Relaxed structures from a DFT study of the aqueous equilibrium [WO2Cl2(H2O)2] ⇌ [WO2Cl2(OH)(H2O)]⁻ + H⁺

They can include metastable forms and fragments. Learned potentials proposed many of the starting structures.

A dissolved species (2 Cl, 4 H, 4 O and 1 W atoms, singlet), relaxed in B3LYP-D4 in a continuum of water:
11
pbc="F F F"
W 0.273 -0.756 -0.701
Cl 1.537 1.055 -1.565
Cl -1.063 -1.863 0.922
O -1.254 0.954 -0.331
O -0.661 -1.12 -2.098
O 1.533 -1.926 -0.74
O 1.042 0.212 1.236
H -2.187 0.763 -0.527
H -1.244 1.434 0.514
H 1.491 1.075 1.226
H 0.532 0.171 2.064

A dissolved species (2 Cl, 4 H, 4 O and 1 W atoms, singlet), relaxed in B3LYP-D4 in a continuum of water:
11
pbc="F F F"
W -0.281 0.484 0.958
Cl 0.637 -1.589 1.638
Cl -0.92 2.073 -0.675
O -1.149 -0.928 -0.684
O 0.672 1.514 1.951
O -1.773 0.39 1.805
O 1.507 0.309 -0.533
H -0.745 -1.801 -0.829
H -1.338 -0.574 -1.57
H 1.977 -0.537 -0.623
H 1.413 0.658 -1.436

A dissolved species (2 Cl, 4 H, 4 O and 1 W atoms, singlet), relaxed in B3LYP-D4 in a continuum of water:
11
pbc="F F F"
W -0.069 0.984 0.505
Cl 2.156 0.303 0.928
Cl -2.221 0.685 -0.434
O -0.393 -1.292 0.915
O 0.266 2.544 -0.135
O -0.545 1.317 2.123
O 0.486 0.038 -1.552
H 0.37 -1.896 0.902
H 1.269 -0.534 -1.626
H -1.112 -1.764 0.461
H -0.206 -0.385 -2.088

A dissolved species (2 Cl, 4 H, 4 O and 1 W atoms, singlet), relaxed in B3LYP-D4 in a continuum of water:
11
pbc="F F F"
W -0.073 0.957 0.469
Cl 2.183 0.272 0.764
Cl -2.246 0.82 -0.469
O -0.475 -1.306 0.819
O 0.279 2.558 -0.051
O -0.501 1.152 2.123
O 0.393 0.037 -1.587
H -0.172 -1.681 1.663
H 1.164 -0.545 -1.708
H -0.238 -1.95 0.131
H -0.313 -0.314 -2.155

A dissolved species (2 Cl, 4 H, 4 O and 1 W atoms, singlet), relaxed in B3LYP-D4 in a continuum of water:
11
pbc="F F F"
W -0.051 0.956 0.48
Cl 2.217 0.424 0.913
Cl -2.164 0.652 -0.563
O -0.283 -1.322 0.894
O 0.211 2.562 -0.077
O -0.594 1.172 2.096
O 0.572 0.018 -1.526
H -0.125 -1.952 0.171
H 1.401 -0.481 -1.619
H -1.103 -1.611 1.331
H -0.081 -0.417 -2.101

A dissolved species with 12 outer waters (2 Cl, 28 H, 16 O and 1 W atoms, singlet), relaxed in B3LYP-D4 in a continuum of water:
47
pbc="F F F"
W -1.142 2.023 1.03
Cl 1.034 1.985 0.014
Cl -3.319 1.302 1.686
O -0.635 -0.152 1.423
O -1.626 3.557 0.414
O -0.574 2.379 2.627
O -1.711 1.108 -0.922
H -0.986 -0.551 2.267
H -1.586 0.131 -1.041
H -0.799 -0.804 0.69
H -2.613 1.357 -1.316
O -0.974 -1.467 -0.853
H -0.041 -1.464 -1.197
H -1.377 -2.317 -1.083
O -3.945 1.813 -2.035
H -4.623 1.121 -2.005
H -3.678 1.886 -2.99
O 2.279 -3.217 2.005
H 2.116 -2.292 2.308
H 1.397 -3.59 1.855
O 4.308 -0.002 1.199
H 3.47 -0.07 1.719
H 4.239 0.837 0.719
O 3.543 -2.235 -0.297
H 3.095 -2.707 0.443
H 3.935 -1.447 0.146
O 1.228 -0.147 -4.178
H 1.41 -0.531 -3.286
H 0.755 -0.843 -4.659
O 0.556 0.652 4.628
H 0.241 1.371 4.045
H -0.142 -0.027 4.526
O -0.429 1.94 -3.413
H 0.143 1.193 -3.712
H -0.713 1.694 -2.512
O 1.549 -0.953 -1.574
H 1.531 -0.098 -1.109
H 2.289 -1.465 -1.141
O 1.96 -0.526 2.522
H 1.192 -0.369 1.935
H 1.655 -0.135 3.374
O -2.904 2.086 -4.531
H -3.054 1.326 -5.113
H -1.964 1.997 -4.222
O -1.435 -1.179 3.761
H -1.289 -2.134 3.856
H -2.367 -1.038 3.995

A dissolved species with 12 outer waters (2 Cl, 28 H, 16 O and 1 W atoms, singlet), relaxed in B3LYP-D4 in a continuum of water:
47
pbc="F F F"
W -0.296 -0.271 2.051
Cl 1.759 -0.877 1.008
Cl -2.583 -0.39 2.669
O -0.331 -2.405 2.626
O -0.385 1.307 1.328
O 0.379 0.065 3.607
O -1.117 -1.215 0.184
H 0.482 -2.822 3.052
H -0.512 -1.385 -0.586
H -0.765 -3.083 2.04
H -1.998 -0.915 -0.216
O 0.4 -1.67 -1.982
H -0.094 -2.133 -2.678
H 1.198 -2.204 -1.835
O 0.803 1.018 -2.645
H 0.158 1.527 -2.092
H 0.698 0.082 -2.367
O -2.898 1.396 -2.763
H -2.337 1.106 -3.518
H -2.27 1.89 -2.185
O 2.146 -1.217 5.373
H 1.55 -0.657 4.832
H 3.012 -0.786 5.32
O 0.299 4.865 -0.609
H 0.937 4.343 -0.059
H 0.825 5.21 -1.346
O -1.016 0.762 -4.752
H -0.99 -0.162 -5.046
H -0.282 0.841 -4.098
O 3.042 1.897 -1.283
H 3.551 1.117 -1.018
H 2.283 1.541 -1.808
O -0.977 2.475 -1.135
H -0.6 3.382 -1.037
H -0.864 2.059 -0.255
O -3.368 -0.538 -0.944
H -3.223 0.124 -1.675
H -3.755 -1.317 -1.371
O 1.766 -3.432 3.83
H 2.023 -2.673 4.413
H 2.507 -3.543 3.215
O 1.845 3.143 0.871
H 1.119 2.547 1.136
H 2.302 2.662 0.138
O -1.656 -3.942 0.882
H -1.131 -4.591 0.389
H -1.634 -3.131 0.337

A dissolved species (2 Cl, 3 H, 4 O and 1 W atoms, charge -1, singlet), relaxed in B3LYP-D4 in a continuum of water:
10
pbc="F F F"
W -0.355 0.748 -0.192
Cl -1.073 0.779 2.13
Cl 1.989 0.567 0.845
O 0.622 0.191 -1.768
O -0.343 2.47 -0.368
O -1.907 0.254 -0.795
O -0.148 -1.581 0.312
H 1.575 0.373 -1.769
H 0.581 -1.804 0.915
H -0.94 -1.998 0.69

A dissolved species (2 Cl, 1 H, 3 O and 1 W atoms, charge -1, singlet), relaxed in B3LYP-D4 in a continuum of water:
7
pbc="F F F"
W 0.213 0.321 0.122
Cl -0.915 2.029 1.413
Cl -2.023 -0.722 0.256
O 1.057 1.52 -0.803
O 1.267 -0.234 1.373
O 0.429 -1.033 -1.24
H -0.028 -1.881 -1.12

A dissolved species (2 Cl, 3 H, 4 O and 1 W atoms, charge -1, singlet), relaxed in B3LYP-D4 in a continuum of water:
10
pbc="F F F"
W 0.5 0.522 -0.526
Cl -0.605 1.358 1.657
Cl -1.417 1.569 -1.559
O 1.462 -0.582 0.746
O 0.883 -0.48 -1.891
O 1.555 1.886 -0.684
O -1.203 -1.125 -0.136
H 1.425 -0.286 1.67
H -0.811 -1.977 0.122
H -1.791 -0.885 0.6

A dissolved species (2 Cl, 1 H, 3 O and 1 W atoms, charge -1, singlet), relaxed in B3LYP-D4 in a continuum of water:
7
pbc="F F F"
W -0.344 -0.005 0.3
Cl -0.713 1.315 -1.712
Cl 0.562 -1.421 2.004
O 1.385 -0.343 -0.564
O -1.782 -0.941 0.049
O -0.683 1.335 1.347
H 1.575 0.06 -1.424

A dissolved species (2 Cl, 3 H, 4 O and 1 W atoms, charge -1, singlet), relaxed in B3LYP-D4 in a continuum of water:
10
pbc="F F F"
W -0.273 0.543 -0.6
Cl 1.701 -0.147 -1.839
Cl 1.451 1.204 1.19
O -0.374 2.108 -1.333
O 0.19 -1.521 0.518
O -1.473 0.738 0.906
O -1.357 -0.448 -1.528
H 0.334 -2.291 -0.057
H 0.961 -1.485 1.108
H -1.16 1.298 1.635

A dissolved species (2 Cl, 3 H, 4 O and 1 W atoms, charge -1, singlet), relaxed in B3LYP-D4 in a continuum of water:
10
pbc="F F F"
W 0.29 0.1 0.851
Cl 1.444 -2.033 0.545
Cl -1.774 -1.423 0.636
O -0.998 1.514 0.595
O -0.029 -0.086 -1.492
O 0.314 0.112 2.579
O 1.73 0.96 0.381
H -0.646 -0.787 -1.763
H -1.105 1.853 -0.308
H 0.774 -0.211 -2.024

A dissolved species with 12 outer waters (2 Cl, 27 H, 16 O and 1 W atoms, charge -1, singlet), relaxed in B3LYP-D4 in a continuum of water:
46
pbc="F F F"
W 0.087 0.335 -0.299
Cl -0.413 1.623 2.048
Cl -1.657 1.804 -1.074
O 0.956 -0.855 0.914
O 0.111 -0.673 -1.706
O 1.375 1.468 -0.614
O -1.79 -0.769 0.389
H 0.647 -1.068 1.846
H -1.66 -1.65 0.849
H -2.465 -0.274 0.931
O 3.934 4.891 0.743
H 4.044 5.845 0.616
H 3.089 4.674 0.281
O 1.43 5.387 -3.043
H 2.099 6.087 -3.033
H 1.491 4.973 -2.148
O 1.587 4.223 -0.551
H 0.815 4.456 0.018
H 1.56 3.24 -0.603
O -3.422 0.695 1.933
H -2.636 1.194 2.239
H -3.725 0.204 2.714
O -0.6 4.65 1.077
H -0.629 3.73 1.42
H -0.383 5.193 1.851
O 2.196 -2.974 -0.214
H 2.883 -3.301 0.387
H 1.796 -2.191 0.244
O -1.495 -3.124 1.591
H -2.325 -3.585 1.783
H -1.002 -3.691 0.926
O -1.401 -3.799 -2.59
H -1.945 -4.519 -2.944
H -2.041 -3.076 -2.371
O -3.069 -1.724 -1.919
H -3.949 -2.019 -1.64
H -2.662 -1.343 -1.108
O -0.136 -4.487 -0.244
H 0.73 -4.017 -0.266
H -0.575 -4.259 -1.099
O 3.214 -1.884 -2.571
H 2.892 -2.295 -1.735
H 4.061 -2.318 -2.747
O 0.055 -1.626 3.269
H -0.579 -2.244 2.833
H -0.492 -0.904 3.616

A dissolved species with 12 outer waters (2 Cl, 27 H, 16 O and 1 W atoms, charge -1, singlet), relaxed in B3LYP-D4 in a continuum of water:
46
pbc="F F F"
W 0.327 -0.152 -0.356
Cl -1.744 0.997 1.035
Cl -1.429 -0.17 -2.104
O 1.082 -0.323 1.341
O 1.411 -1.163 -1.283
O 0.819 1.463 -0.786
O -0.84 -1.936 0.219
H 1.29 0.459 1.975
H -0.441 -2.555 0.906
H -1.825 -1.917 0.349
O 1.018 -3.793 -2.165
H 1.239 -2.885 -1.867
H 0.055 -3.739 -2.365
O 1.611 5.555 -2.196
H 0.857 4.923 -2.108
H 1.546 5.893 -3.1
O -1.261 4.143 0.814
H -1.557 3.22 0.964
H -1.904 4.705 1.271
O 0.263 -3.618 1.906
H 0.672 -4.282 1.289
H -0.395 -4.113 2.418
O 1.609 1.62 2.928
H 0.774 1.676 3.448
H 1.588 2.403 2.32
O 1.493 3.588 1.019
H 1.417 2.926 0.304
H 0.582 3.949 1.072
O -0.464 3.761 -1.852
H -0.861 4.037 -0.999
H -0.008 2.927 -1.617
O 3.129 -0.024 -3.191
H 3.29 -0.722 -3.843
H 2.529 -0.438 -2.534
O 1.421 -5.256 0.087
H 0.986 -6.114 -0.026
H 1.256 -4.766 -0.764
O -3.485 -1.637 0.558
H -3.837 -2.056 1.359
H -3.351 -0.701 0.805
O -0.914 1.576 4.068
H -1.036 0.805 4.643
H -1.277 1.3 3.2
O -1.699 -3.379 -2.682
H -2.243 -3.766 -1.979
H -1.694 -2.422 -2.482
